Relaxed surfaces of NbTi (Cmmm)

Miller indices refer to the conventional cell with roughly a = 3.3 Å, b = 4.6 Å, c = 4.6 Å. A slab's termination, or an adsorbate's site, needn't be the most stable one. Unless it was free, the lattice is the bulk crystal's, which may come from another functional.

A (010) slab (7 Nb and 7 Ti atoms, net moment 8.6 μB), relaxed in r2SCAN:
14
Lattice="3.3807 0 0 0 4.7898 0 0 0 27.9223" pbc="T T F"
Ti 1.69 2.395 7.353
Nb 0 0 7.542
Ti 0 2.395 9.496
Nb 1.69 0 9.576
Nb 0 0 11.788
Ti 1.69 2.395 11.769
Nb 1.69 0 13.961
Ti 0 2.395 13.961
Nb 0 0 16.135
Ti 1.69 2.395 16.153
Nb 1.69 0 18.347
Ti 0 2.395 18.426
Nb 0 0 20.38
Ti 1.69 2.395 20.57
